Relaxed point defects in Sr4Li4Sb3As (Pm)

Each is one defect in a periodic cell, named by the atoms that it adds and removes. Nearby atoms may have rearranged, and its site needn't be the most stable one. Unless it was free, the lattice is the bulk crystal's, which may come from another functional.

As in place of one Sr atom (As5Li16Sb12Sr15, charge -3), loosely relaxed in r2SCAN+rVV10:
48
Lattice="-7.9022 0 -8.3428 7.9461 0 -8.3566 7.9241 -9.4685 -0.0069" pbc="T T T"
As 5.292 -6.796 -14.045
Li 2.896 -2.384 -13.96
As 7.238 -8.233 -13.556
Sr 7.791 -4.945 -12.864
Sr 4.279 -9.422 -12.31
Sr 11.931 -9.414 -12.273
Li -0.538 -1.132 -12.231
Sr 4.021 -4.713 -12.135
Sb 1.84 -7.149 -11.172
Sb 1.888 -2.386 -11.168
Li 7.132 -7.553 -11.115
Li 6.716 -2.431 -11.091
Sb 9.889 -7.058 -11.031
Li 1.237 -0.024 -9.896
Li 9.226 -4.722 -9.758
Sb -1.755 -4.795 -9.656
Li 1.323 -4.804 -9.743
Sb 6.188 -0.074 -9.655
Sb 6.211 -4.811 -9.646
Sb -1.738 -0.054 -9.533
Sr -3.935 -2.39 -8.809
Sr 3.991 -7.182 -8.567
Sr 11.919 -7.15 -8.581
Sr 3.997 -2.413 -8.573
Sr -0.092 -7.193 -7.96
Sr -0.056 -2.428 -8.017
Sr 7.907 -7.138 -7.9
Sr 7.896 -2.332 -7.788
Sb 10.111 -4.717 -6.957
Sb -5.549 -0.099 -7.044
Sb 2.184 -0.069 -6.983
Sb 2.148 -4.853 -6.949
Li -2.682 -4.556 -6.859
Li 5.354 -4.836 -6.816
Li -2.591 -0.099 -6.794
Li 5.663 -0.098 -6.755
Li 10.532 -7.139 -5.56
As 5.633 -2.55 -5.606
Li 2.78 -2.44 -5.577
Li 1.805 -7.384 -5.435
As 5.93 -7.142 -5.434
As -2.113 -2.388 -5.414
Sr 0.008 -0.062 -4.503
Sr 7.831 -4.632 -4.389
Sr 4.023 -4.87 -3.93
Sb 1.799 -2.42 -2.914
Li 6.645 -7.144 -2.763
Li 1.358 -0.076 -1.437

As in place of one Sr atom (As5Li16Sb12Sr15, charge -5), relaxed in r2SCAN+rVV10:
48
Lattice="-7.9022 0 -8.3428 7.9461 0 -8.3566 7.9241 -9.4685 -0.0069" pbc="T T T"
Li 5.192 -4.907 -15.368
As 5.612 -7.039 -13.722
Li 3.672 -1.428 -13.218
Sr -0.118 -0.015 -12.964
Sr 3.918 -4.626 -12.42
Sr 3.858 -9.463 -12.171
As 4.882 -0.002 -11.466
Sb 9.451 -6.972 -11.405
Sb 1.533 -2.495 -11.381
Sb 1.683 -7.155 -11.264
Li 6.474 -7.01 -11.245
Li -1.465 -2.447 -11.231
Li 2.48 -0.001 -11.013
Li 6.612 -1.928 -10.753
Li 1.17 -4.802 -9.871
Li 9.102 -4.687 -9.88
Sb 5.964 -9.466 -9.775
Sb -1.864 -4.885 -9.787
Sb 6.052 -4.588 -9.776
Sr 11.862 -7.365 -9.049
Sr 3.921 -2.109 -9.011
Sb 14.445 -9.466 -8.678
Sr 3.894 -7.044 -8.587
Sr -4.031 -2.417 -8.587
Sr 7.872 -7.205 -8.252
Sr -0.055 -2.262 -8.251
Sr 0.012 -6.99 -7.557
Sr 7.942 -2.48 -7.606
Sb 10.095 -4.919 -7.17
Sb 2.161 -4.547 -7.157
Sb 2.293 -9.462 -6.994
Li 5.197 -4.561 -7.004
Sb 2.151 0.001 -7.04
Li 5.13 -9.466 -6.787
Li 13.022 -9.463 -6.569
As -2.118 -2.559 -5.955
As 5.81 -6.913 -5.945
Li 10.748 -7.148 -5.762
Li 2.819 -2.327 -5.746
As 5.604 -2.433 -5.385
Li 3.629 -8.046 -4.88
Sr 7.545 -9.458 -4.733
Sr 7.746 -4.936 -4.593
Sr -0.177 -4.506 -4.582
Sr 3.892 -4.842 -4.076
Sb 1.671 -2.314 -2.909
Li 6.615 -7.52 -2.397
Li 1.199 0 -1.319

As in place of one Sr atom (As5Li16Sb12Sr15, charge -2, atomic moments summing to 0.5 μB), relaxed in r2SCAN+rVV10:
48
Lattice="-7.9022 0 -8.3428 7.9461 0 -8.3566 7.9241 -9.4685 -0.0069" pbc="T T T"
Li 5.274 -4.618 -15.218
As 5.391 -6.925 -14.011
Li 2.871 -2.4 -13.966
As 7.453 -8.139 -13.418
Sr 11.929 -9.449 -12.27
Sr -3.694 -0.016 -12.261
Sr 4.026 -4.733 -12.162
Li -0.521 -1.138 -12.195
Sb 1.839 -7.156 -11.18
Sb 1.895 -2.398 -11.181
Sb 9.802 -7.091 -11.101
Li 6.693 -2.425 -11.088
Li 6.926 -7.38 -10.993
Li 1.202 -0.033 -9.903
Li 1.353 -4.801 -9.761
Li 9.194 -4.742 -9.77
Sb 6.209 -4.818 -9.655
Sb -1.769 -4.827 -9.644
Sb 6.189 -0.064 -9.643
Sb -1.755 -0.052 -9.524
Sr -3.94 -2.412 -8.789
Sr 3.989 -7.18 -8.582
Sr 11.896 -7.173 -8.608
Sr 4 -2.396 -8.596
Sr -0.061 -7.174 -7.962
Sr -0.062 -2.429 -8.036
Sr 7.883 -7.148 -7.856
Sr 7.89 -2.372 -7.813
Sb 2.179 -4.817 -6.985
Sb 10.127 -4.759 -6.968
Sb -5.598 -0.103 -7.047
Sb 2.179 -0.064 -6.998
Li 5.335 -4.815 -6.82
Li -2.611 -0.109 -6.794
Li 5.636 -0.072 -6.73
Li 10.533 -7.169 -5.552
As 5.647 -2.507 -5.601
Li 2.782 -2.43 -5.598
Li 2.019 -7.281 -5.54
As 5.878 -7.142 -5.426
As -2.122 -2.413 -5.427
Sr -0.089 -4.848 -4.528
Sr -0.005 -0.067 -4.513
Sr 7.835 -4.641 -4.385
Sr 4.034 -4.847 -3.925
Sb 1.796 -2.424 -2.913
Li 6.652 -7.155 -2.766
Li 1.331 -0.08 -1.441

As in place of one Sr atom (As5Li16Sb12Sr15, charge -4, atomic moments summing to 0.4 μB), relaxed in r2SCAN+rVV10:
48
Lattice="-7.9022 0 -8.3428 7.9461 0 -8.3566 7.9241 -9.4685 -0.0069" pbc="T T T"
Li 5.221 -4.872 -15.338
As 5.663 -7.068 -13.781
Li 3.589 -1.455 -13.166
Sr -0.066 -0.001 -12.887
Sr 3.922 -4.655 -12.411
Sr 3.89 -9.464 -12.217
Sb 1.707 -7.138 -11.282
Sb 9.48 -6.969 -11.348
Sb 1.551 -2.493 -11.337
As 4.832 -0.029 -11.303
Li 6.478 -7.024 -11.237
Li -1.453 -2.43 -11.23
Li 6.503 -2.115 -11.001
Li 2.358 0 -10.665
Li 1.188 -4.795 -9.872
Li 9.118 -4.683 -9.875
Sb -1.866 -4.845 -9.774
Sb 6.059 -4.628 -9.769
Sb 5.965 -9.466 -9.749
Sb 14.401 -9.466 -8.99
Sr 11.856 -7.282 -8.976
Sr 3.92 -2.197 -8.951
Sr 3.889 -7.051 -8.572
Sr -4.034 -2.409 -8.572
Sr 7.877 -7.195 -8.219
Sr -0.054 -2.27 -8.219
Sr -0.009 -7.011 -7.688
Sr 7.928 -2.452 -7.714
Sb 10.096 -4.885 -7.148
Sb 2.159 -4.578 -7.143
Sb 2.17 0 -7.076
Sb 2.23 -9.458 -6.973
Li 5.226 -4.596 -6.973
Li 5.146 -9.464 -6.793
Li 5.169 -0.008 -6.663
As -2.113 -2.529 -5.857
Li 10.735 -7.146 -5.762
As 5.821 -6.943 -5.844
Li 2.804 -2.328 -5.748
As 5.643 -2.4 -5.436
Li 3.577 -8.024 -4.794
Sr 7.608 -9.464 -4.68
Sr 7.792 -4.874 -4.614
Sr -0.133 -4.574 -4.608
Sr 3.894 -4.801 -4.064
Sb 1.692 -2.324 -2.928
Li 6.492 -7.344 -2.654
Li 1.255 0 -1.384

Sb in place of one Li atom (As4Li15Sb13Sr16, charge +2), relaxed in r2SCAN+rVV10:
48
Lattice="-7.9022 0 -8.3428 7.9461 0 -8.3566 7.9241 -9.4685 -0.0069" pbc="T T T"
Li 5.272 -4.733 -15.177
Li 2.912 -2.376 -14.055
As 5.785 -7.107 -13.837
Sr -0.046 -0.002 -13.085
Sr 4.113 -0.01 -12.266
Sr 4.109 -4.773 -12.241
Sr -3.879 -0.012 -12.207
Sb 9.74 -7.05 -11.383
Sb 1.811 -7.081 -11.269
Sb 1.824 -2.446 -11.326
Li 6.645 -7.083 -11.165
Li -1.281 -2.383 -11.16
Li 6.663 -2.364 -11.106
Li 1.24 -4.747 -9.785
Li 9.166 -4.735 -9.794
Sb 1.268 -0.014 -9.83
Sb 6.138 -9.466 -9.658
Sb 14.074 -9.462 -9.656
Sb 6.195 -4.754 -9.651
Sb -1.726 -4.723 -9.653
Sr 11.902 -7.079 -8.696
Sr 3.935 -7.048 -8.722
Sr -3.974 -2.415 -8.71
Sr 4.003 -2.386 -8.656
Sr 7.886 -2.376 -7.954
Sr -0.051 -7.095 -7.927
Sr 7.827 -7.063 -7.816
Sr -0.085 -2.409 -7.823
Sb -5.661 -0.003 -7.064
Sb 2.211 -4.721 -7.01
Sb 10.148 -4.743 -7.039
Sb 10.2 -9.46 -6.864
Li 5.251 -9.462 -6.822
Li 13.168 -9.459 -6.837
Li 5.248 -4.738 -6.82
Li 2.902 -7.116 -5.698
Li 10.771 -7.071 -5.609
Li 2.823 -2.407 -5.602
As 5.736 -7.107 -5.463
As -2.182 -2.371 -5.463
As 5.764 -2.367 -5.499
Sr 7.873 -4.777 -4.591
Sr -0.055 -4.687 -4.568
Sr -0.036 -0.001 -4.502
Sr 4.079 -4.693 -3.889
Sb 1.769 -2.382 -2.873
Li 6.643 -7.095 -2.765
Li 9.195 -9.46 -1.465

Sb in place of one Li atom (As4Li15Sb13Sr16, charge +4), relaxed in r2SCAN+rVV10:
48
Lattice="-7.9022 0 -8.3428 7.9461 0 -8.3566 7.9241 -9.4685 -0.0069" pbc="T T T"
Li 5.261 -4.724 -15.165
Li 2.877 -2.424 -13.958
As 5.776 -7.096 -13.841
Sr -0.095 -0.053 -12.903
Sr 4.032 -9.45 -12.247
Sr 4.036 -4.756 -12.242
Sr 4.123 -0.218 -12.077
Sb 1.699 -7.104 -11.342
Sb 9.733 -7.118 -11.325
Li 6.603 -7.093 -11.212
Sb 1.785 -2.393 -11.21
Li -1.234 -2.352 -11.082
Li 6.7 -2.368 -11.088
Li 1.17 -4.787 -9.901
Li 9.186 -4.677 -9.836
Li 1.258 -0.073 -9.833
Sb 6.196 -9.43 -9.675
Sb 6.202 -4.764 -9.681
Sb -1.719 -4.729 -9.619
Sb 6.209 0 -9.622
Sr 3.943 -7.09 -8.96
Sr 11.93 -7.092 -8.663
Sr -3.918 -2.384 -8.704
Sr 4.008 -2.34 -8.727
Sr -0.139 -7.095 -7.922
Sr 7.811 -7.097 -7.895
Sr 7.812 -2.404 -7.942
Sr -0.11 -2.331 -7.944
Sb 2.233 -4.745 -7.063
Sb 10.104 -4.719 -7.083
Sb 2.189 -0.003 -7.088
Sb 2.233 -9.428 -7.025
Li 5.277 -4.685 -6.851
Li 13.158 -9.463 -6.826
Li -2.64 -0.033 -6.84
Li 10.701 -7.102 -5.661
Sb 2.941 -7.101 -5.607
Li 2.869 -2.34 -5.628
As -2.198 -2.357 -5.486
As 5.731 -2.373 -5.482
As 5.624 -7.099 -5.441
Sr -0.108 -4.669 -4.557
Sr 7.905 -4.641 -4.563
Sr -0.02 -0.086 -4.564
Sr 4.101 -4.525 -3.736
Sb 1.77 -2.33 -2.871
Li 6.653 -7.097 -2.737
Li 9.075 -9.42 -1.559

Sb in place of one Li atom (As4Li15Sb13Sr16, charge -2), relaxed in r2SCAN+rVV10:
48
Lattice="-7.9022 0 -8.3428 7.9461 0 -8.3566 7.9241 -9.4685 -0.0069" pbc="T T T"
Li 5.253 -4.685 -15.115
As 5.751 -7.057 -13.871
Li 2.767 -2.408 -13.945
Sr 7.872 -9.418 -12.898
Sr 4.033 -9.436 -12.295
Sr 4.035 -4.817 -12.126
Sb 9.749 -7.065 -11.278
Sb 1.786 -2.354 -11.264
Sb 1.81 -7.123 -11.223
Li 6.685 -7 -11.161
Li -1.3 -2.342 -11.208
Li 6.73 -2.401 -11
Sb 6.224 -9.375 -9.975
Li 9.28 -9.413 -9.896
Li 1.319 -4.781 -9.836
Li 9.122 -4.765 -9.794
Sb 14.056 -9.436 -9.726
Sb 6.163 -4.784 -9.559
Sb -1.766 -4.686 -9.623
Sr 3.985 -2.338 -8.771
Sr 11.871 -7.066 -8.745
Sr -4.034 -2.285 -8.745
Sr 4.037 -7.317 -8.508
Sr 0.112 -2.39 -8.147
Sr -0.11 -7.069 -7.942
Sr 7.804 -2.362 -7.884
Sr 7.768 -7.249 -7.798
Sb 10.231 -9.452 -7.076
Sb 2.227 -4.735 -7.072
Sb 1.964 -9.46 -7.023
Sb 10.108 -4.732 -7.043
Li 13.212 -9.41 -6.869
Sb -2.086 -0.666 -6.945
Li 5.227 -4.669 -6.783
Li 10.749 -7.078 -5.669
Li 2.838 -2.371 -5.686
Li 2.711 -7.031 -5.606
As 5.714 -2.31 -5.503
As 5.721 -6.77 -5.341
As -2.21 -2.633 -5.016
Sr 0.003 -4.729 -4.581
Sr -0.02 -0.03 -4.59
Sr 7.89 -4.716 -4.549
Sr 4.131 -9.41 -4.154
Sr 4.035 -4.669 -3.838
Sb 1.762 -2.352 -2.925
Li 6.615 -7.042 -2.798
Li 1.172 -0.004 -1.483

Sb in place of one Li atom (As4Li15Sb13Sr16, charge -4), loosely relaxed in r2SCAN+rVV10:
48
Lattice="-7.9022 0 -8.3428 7.9461 0 -8.3566 7.9241 -9.4685 -0.0069" pbc="T T T"
Li 5.271 -4.789 -15.096
As 5.759 -7.139 -13.899
Li 2.777 -2.434 -13.94
Sr -0.013 -0.002 -12.918
Sr -3.886 -0.015 -12.328
Sr 4.05 -4.802 -12.16
Sb 9.742 -7.091 -11.264
Li -1.302 -2.407 -11.268
Sb 1.826 -2.382 -11.261
Sb 1.81 -7.114 -11.229
Li 6.606 -7.093 -11.239
Li 6.642 -2.456 -11.122
Sb -1.677 -0.034 -10.146
Li 1.345 -0.02 -9.897
Li 9.201 -4.753 -9.803
Li 1.245 -4.711 -9.788
Sb 6.14 -0.001 -9.725
Sb 6.153 -4.81 -9.608
Sb -1.778 -4.671 -9.549
Sr 11.883 -7.1 -8.734
Sr 3.969 -2.381 -8.704
Sr 4.015 -7.307 -8.632
Sr -3.849 -2.148 -8.536
Sr 7.828 -7.206 -7.975
Sr 7.816 -2.398 -7.966
Sr -0.114 -7.077 -7.941
Sr -0.161 -2.242 -7.909
Sb 2.18 -4.733 -7.062
Sb 10.129 -4.746 -7.051
Sb 2.297 -0.004 -7.069
Sb -5.976 -0.003 -7.037
Li 13.251 -9.46 -6.886
Sb 5.784 -9.35 -6.914
Li 5.245 -4.735 -6.736
Li 10.723 -7.102 -5.661
Li 2.778 -2.398 -5.655
Li 2.798 -7.033 -5.599
As 5.718 -2.375 -5.592
As -2.162 -2.78 -5.196
As 5.755 -6.654 -5.09
Sr 7.861 -9.461 -4.582
Sr -0.017 -4.768 -4.559
Sr 7.932 -4.722 -4.555
Sr 4.164 -9.461 -4.138
Sr 4.015 -4.647 -3.764
Sb 1.778 -2.35 -2.853
Li 6.627 -6.981 -2.724
Li 1.199 -0.002 -1.49

Sb in place of one Li atom (As4Li15Sb13Sr16, charge +1, atomic moments summing to 0.4 μB), relaxed in r2SCAN+rVV10:
48
Lattice="-7.9022 0 -8.3428 7.9461 0 -8.3566 7.9241 -9.4685 -0.0069" pbc="T T T"
Li 5.256 -4.737 -15.189
Li 2.902 -2.381 -14.044
As 5.774 -7.095 -13.828
Sr -0.054 -0.002 -12.95
Sr 4.108 -0.006 -12.251
Sr 4.087 -4.759 -12.234
Sr -3.889 -0.016 -12.186
Sb 9.704 -6.989 -11.428
Sb 1.758 -2.498 -11.354
Sb 1.801 -7.08 -11.262
Li 6.618 -7.064 -11.176
Li -1.308 -2.408 -11.167
Li 6.671 -2.367 -11.094
Li 1.222 -4.753 -9.785
Li 9.158 -4.723 -9.798
Sb 1.722 -0.008 -9.838
Sb -1.807 -0.001 -9.669
Sb 14.114 -9.463 -9.647
Sb -1.746 -4.736 -9.645
Sb 6.185 -4.745 -9.65
Sr 3.935 -7.074 -8.716
Sr 11.886 -7.113 -8.715
Sr -3.978 -2.395 -8.701
Sr 3.996 -2.357 -8.674
Sr 7.85 -7.158 -7.922
Sr -0.061 -7.099 -7.894
Sr 7.878 -2.369 -7.924
Sr -0.07 -2.316 -7.917
Sb 10.142 -4.762 -7.052
Sb 2.2 -4.704 -7.036
Sb -5.702 0 -7.025
Li 5.232 -9.462 -6.831
Sb 10.19 -9.462 -6.785
Li 13.174 -9.455 -6.799
Li 5.242 -4.74 -6.838
Li 2.886 -7.102 -5.692
Li 10.776 -7.073 -5.602
Li 2.818 -2.411 -5.602
As 5.742 -7.113 -5.492
As -2.185 -2.362 -5.482
As 5.751 -2.383 -5.494
Sr 7.865 -4.813 -4.623
Sr -0.071 -4.655 -4.596
Sr -0.055 -0.004 -4.49
Sr 4.066 -4.704 -3.892
Sb 1.761 -2.38 -2.857
Li 6.646 -7.09 -2.755
Li 9.201 -9.459 -1.447

Sb in place of one Li atom (As4Li15Sb13Sr16, charge +3, atomic moments summing to 0.5 μB), relaxed in r2SCAN+rVV10:
48
Lattice="-7.9022 0 -8.3428 7.9461 0 -8.3566 7.9241 -9.4685 -0.0069" pbc="T T T"
Li 5.262 -4.72 -15.17
Li 2.871 -2.407 -13.971
As 5.778 -7.095 -13.839
Sr -0.078 -0.034 -12.892
Sr 4.029 -9.456 -12.249
Sr 4.036 -4.746 -12.244
Sr 4.103 -0.17 -12.1
Sb 1.721 -7.102 -11.321
Li 6.61 -7.092 -11.191
Sb 9.687 -7.099 -11.227
Sb 1.787 -2.378 -11.224
Li -1.236 -2.358 -11.091
Li 6.695 -2.364 -11.101
Li 1.19 -4.77 -9.886
Li 9.178 -4.678 -9.822
Li 1.263 -0.059 -9.818
Sb 6.179 -9.445 -9.677
Sb 6.183 -4.75 -9.674
Sb 14.125 -9.466 -9.637
Sb -1.721 -4.732 -9.623
Sr 3.95 -7.096 -8.928
Sr 11.911 -7.094 -8.671
Sr -3.941 -2.387 -8.718
Sr 3.99 -2.339 -8.722
Sr -0.124 -7.102 -7.928
Sr 7.843 -7.101 -7.928
Sr 7.81 -2.405 -7.938
Sr -0.107 -2.322 -7.937
Sb 2.214 -4.719 -7.089
Sb 10.113 -4.716 -7.08
Sb -5.718 -0.021 -7.058
Sb 2.199 -0.007 -7.06
Li 13.157 -9.463 -6.825
Li 5.272 -4.697 -6.843
Li -2.65 -0.027 -6.84
Li 10.702 -7.098 -5.659
Sb 2.936 -7.115 -5.61
Li 2.854 -2.342 -5.629
As 5.727 -7.098 -5.461
As -2.198 -2.356 -5.483
As 5.731 -2.374 -5.478
Sr -0.089 -4.686 -4.552
Sr 7.909 -4.662 -4.571
Sr -0.022 -0.062 -4.57
Sr 4.083 -4.567 -3.754
Sb 1.765 -2.343 -2.894
Li 6.664 -7.095 -2.749
Li 9.093 -9.443 -1.552

Sb in place of one Li atom (As4Li15Sb13Sr16, charge -1, atomic moments summing to 0.4 μB), relaxed in r2SCAN+rVV10:
48
Lattice="-7.9022 0 -8.3428 7.9461 0 -8.3566 7.9241 -9.4685 -0.0069" pbc="T T T"
Li 5.242 -4.741 -15.156
Li 2.721 -2.406 -13.951
As 5.753 -7.07 -13.868
Sr 7.877 -9.441 -12.909
Sr 4.031 -9.452 -12.29
Sr 4.029 -4.791 -12.167
Sb 9.732 -7.076 -11.264
Sb 1.802 -2.362 -11.256
Sb 1.814 -7.109 -11.221
Li 6.671 -7.023 -11.165
Li -1.288 -2.374 -11.188
Li 6.706 -2.383 -11.069
Sb 6.245 -9.423 -9.941
Li 9.281 -9.448 -9.878
Li 1.3 -4.761 -9.818
Li 9.16 -4.743 -9.804
Sb 14.058 -9.455 -9.73
Sb 6.16 -4.785 -9.61
Sb -1.765 -4.683 -9.619
Sr 11.876 -7.082 -8.742
Sr 3.973 -2.358 -8.747
Sr -4.018 -2.26 -8.675
Sr 3.993 -7.285 -8.551
Sr 0.057 -2.374 -8.033
Sr 7.851 -7.184 -7.87
Sr -0.11 -7.076 -7.945
Sr 7.802 -2.372 -7.916
Sb 10.235 -9.464 -7.065
Sb 2.219 -4.738 -7.054
Sb 1.959 -9.466 -7.019
Sb 10.117 -4.733 -7.042
Li 13.206 -9.435 -6.869
Sb -2.089 -0.369 -6.933
Li 5.226 -4.702 -6.806
Li 10.764 -7.087 -5.668
Li 2.844 -2.382 -5.666
Li 2.697 -7.054 -5.611
As 5.73 -2.348 -5.481
As 5.728 -6.847 -5.355
As -2.183 -2.574 -5.21
Sr 7.957 -9.461 -4.565
Sr -0.002 -4.737 -4.562
Sr 7.895 -4.72 -4.549
Sr 4.056 -9.428 -4.069
Sr 4.027 -4.682 -3.839
Sb 1.77 -2.354 -2.898
Li 6.63 -7.06 -2.779
Li 1.181 -0.004 -1.467

Sb in place of one Sr atom (As4Li16Sb13Sr15, charge +1), relaxed in r2SCAN+rVV10:
48
Lattice="-7.9022 0 -8.3428 7.9461 0 -8.3566 7.9241 -9.4685 -0.0069" pbc="T T T"
Li 5.312 -4.72 -15.212
As 5.804 -7.116 -13.883
Li 3.031 -2.189 -13.918
Sr 0.002 -0.007 -12.962
Sr 4.093 -4.774 -12.293
Sr -3.881 -0.004 -12.258
Sb 11.702 -9.462 -11.767
Sb 1.785 -7.089 -11.28
Sb 9.811 -7.169 -11.245
Li 6.585 -7.138 -11.187
Li 6.586 -2.397 -11.227
Li -1.363 -2.32 -11.182
Sb 1.926 -2.288 -11.214
Sb 13.944 -9.465 -9.8
Li 1.343 -4.759 -9.774
Li 9.271 -4.732 -9.789
Li 1.23 -0.001 -9.759
Sb 6.194 -9.464 -9.717
Sb 6.23 -4.77 -9.718
Sb -1.691 -4.702 -9.732
Sr 3.987 -7.13 -8.699
Sr 11.898 -7.052 -8.668
Sr -3.932 -2.328 -8.69
Sr 3.985 -2.412 -8.633
Sr -0.04 -7.059 -7.97
Sr 7.893 -2.406 -7.995
Sr 7.853 -7.121 -7.918
Sr -0.072 -2.346 -7.927
Sb -5.808 -0.001 -7.132
Sb 10.146 -9.466 -7.045
Sb 2.237 -4.758 -7.034
Sb 10.177 -4.7 -7.03
Li 5.31 -4.746 -6.861
Li 13.146 -9.458 -6.832
Li 4.982 -9.463 -6.365
Li 10.687 -7.11 -5.655
Li 3.003 -7.294 -5.574
Li 2.739 -2.368 -5.644
As 5.8 -7.01 -5.538
As -2.117 -2.458 -5.527
As 5.781 -2.348 -5.544
Sr -0.008 -4.741 -4.595
Sr 7.921 -4.714 -4.6
Sr -0.117 -0.001 -4.592
Sr 4.068 -4.705 -3.958
Li 6.595 -7.06 -2.88
Sb 1.768 -2.385 -2.909
Li 9.309 -9.466 -1.559

Sb in place of one Sr atom (As4Li16Sb13Sr15, charge -1), relaxed in r2SCAN+rVV10:
48
Lattice="-7.9022 0 -8.3428 7.9461 0 -8.3566 7.9241 -9.4685 -0.0069" pbc="T T T"
Li 5.202 -4.783 -15.251
Li 2.767 -2.221 -14.042
As 5.771 -7.051 -13.861
Sr 7.951 -9.371 -12.942
Sr 4.042 -9.397 -12.268
Sr 4.071 -4.663 -12.216
Sb 4.41 -1.165 -11.904
Sb 1.845 -7.054 -11.276
Sb 1.62 -2.361 -11.297
Li -1.431 -2.311 -11.264
Li 6.621 -7.048 -11.152
Sb 9.636 -7.019 -11.23
Li 6.769 -2.366 -11.006
Li 9.241 -9.405 -9.897
Li 1.308 -4.737 -9.845
Li 9.189 -4.662 -9.85
Sb 6.154 -9.43 -9.729
Sb -1.782 -4.689 -9.745
Sb 14.222 -9.374 -9.612
Sb 6.18 -4.698 -9.649
Sr 11.864 -7.102 -8.86
Sr -3.984 -2.303 -8.77
Sr 3.966 -2.31 -8.804
Sr 3.971 -7.073 -8.534
Sr 7.879 -7.079 -8.003
Sr -0.053 -2.29 -8.049
Sr -0.025 -7.001 -7.923
Sr 7.877 -2.325 -7.902
Sb 2.159 -9.428 -7.122
Sb 10.143 -9.413 -7.093
Sb 10.167 -4.68 -7.073
Sb 2.188 -4.613 -7.11
Li 13.173 -9.413 -6.858
Li 5.308 -4.625 -6.891
Li -2.894 -0.033 -6.451
Li 10.796 -7.038 -5.71
Li 2.833 -2.306 -5.716
As 5.844 -6.996 -5.574
As -2.133 -2.439 -5.639
As 5.727 -2.315 -5.547
Li 3.453 -8.119 -4.783
Sr 7.865 -9.375 -4.594
Sr 0.001 -4.729 -4.608
Sr 7.89 -4.741 -4.611
Sr 3.951 -4.793 -4.054
Sb 1.773 -2.319 -2.981
Li 6.569 -7.065 -2.847
Li 9.221 -9.42 -1.512

Sb in place of one Sr atom (As4Li16Sb13Sr15, charge -3), loosely relaxed in r2SCAN+rVV10:
48
Lattice="-7.9022 0 -8.3428 7.9461 0 -8.3566 7.9241 -9.4685 -0.0069" pbc="T T T"
Li 5.303 -4.603 -15.177
As 5.373 -6.869 -13.91
Li 2.935 -2.383 -13.95
Sb 7.489 -8.556 -13.662
Sr 11.929 -9.405 -12.257
Sr -3.717 -0.001 -12.285
Sr 4.051 -4.714 -12.132
Li -0.76 -1.428 -11.984
Sb 1.839 -7.145 -11.171
Sb 1.873 -2.398 -11.198
Li 6.962 -7.435 -11.148
Sb 9.884 -6.982 -11.01
Li 6.759 -2.421 -11.044
Li 8.973 -9.44 -10.228
Li 1.334 -4.785 -9.77
Li 9.187 -4.644 -9.71
Sb 6.173 -0.065 -9.663
Sb -1.739 -4.793 -9.637
Sb 6.22 -4.781 -9.62
Sb -1.756 -0.045 -9.541
Sr -3.931 -2.414 -8.78
Sr 4.018 -7.154 -8.591
Sr 11.927 -7.118 -8.55
Sr 3.988 -2.42 -8.607
Sr -0.042 -7.17 -8.049
Sr -0.03 -2.393 -8.046
Sr 7.936 -7.14 -7.935
Sr 7.86 -2.181 -7.609
Sb 2.158 -4.833 -6.988
Sb -5.462 -0.074 -7.048
Sb 2.213 -0.055 -6.97
Sb 10.103 -4.694 -6.946
Li 5.336 -4.849 -6.812
Li -2.566 -0.089 -6.786
Li 5.439 -0.102 -6.812
Li 10.566 -7.124 -5.553
As 5.554 -2.603 -5.564
Li 2.781 -2.45 -5.591
Li 2.005 -7.266 -5.49
As 5.93 -7.155 -5.443
As -2.088 -2.398 -5.416
Sr -0.091 -4.892 -4.516
Sr 0.006 -0.058 -4.509
Sr 7.84 -4.698 -4.414
Sr 4.031 -4.844 -3.902
Sb 1.804 -2.398 -2.912
Li 6.612 -7.149 -2.771
Li 1.358 -0.087 -1.439

Sb in place of one Sr atom (As4Li16Sb13Sr15, charge -5), relaxed in r2SCAN+rVV10:
48
Lattice="-7.9022 0 -8.3428 7.9461 0 -8.3566 7.9241 -9.4685 -0.0069" pbc="T T T"
Li 5.203 -4.905 -15.379
As 5.624 -7.039 -13.741
Li 3.437 -1.518 -13.331
Sr -0.116 -0.015 -12.973
Sr 3.961 -4.607 -12.413
Sr 3.901 -9.466 -12.185
Sb 4.863 -0.016 -11.541
Sb 9.439 -6.953 -11.404
Sb 1.519 -2.517 -11.381
Sb 1.728 -7.154 -11.294
Li 6.493 -7.006 -11.262
Li -1.443 -2.454 -11.251
Li 2.305 -0.001 -10.799
Li 6.729 -1.979 -10.733
Li 1.185 -4.82 -9.88
Li 9.116 -4.668 -9.889
Sb 6.004 -9.467 -9.814
Sb -1.835 -4.877 -9.798
Sb 6.083 -4.596 -9.773
Sr 11.886 -7.315 -9.036
Sr 3.948 -2.16 -9
Sb 14.468 -9.467 -8.684
Sr 3.94 -7.075 -8.595
Sr -3.987 -2.392 -8.6
Sr 7.874 -7.194 -8.258
Sr -0.055 -2.277 -8.262
Sr 0.021 -6.985 -7.555
Sr 7.953 -2.489 -7.6
Sb 10.118 -4.904 -7.175
Sb 2.181 -4.562 -7.165
Sb 2.189 0 -7.104
Sb 2.275 -9.463 -7.05
Li 5.214 -4.572 -7.009
Li 13.033 -9.466 -6.589
Li -2.866 -0.008 -6.499
As 5.81 -6.905 -5.957
As -2.12 -2.578 -5.979
Li 10.785 -7.141 -5.777
Li 2.849 -2.333 -5.763
As 5.616 -2.431 -5.404
Li 3.411 -7.962 -4.978
Sr 7.697 -9.453 -4.792
Sr 7.765 -4.943 -4.61
Sr -0.162 -4.5 -4.604
Sr 3.929 -4.851 -4.073
Sb 1.707 -2.308 -2.938
Li 6.724 -7.481 -2.381
Li 9.137 -9.466 -1.36
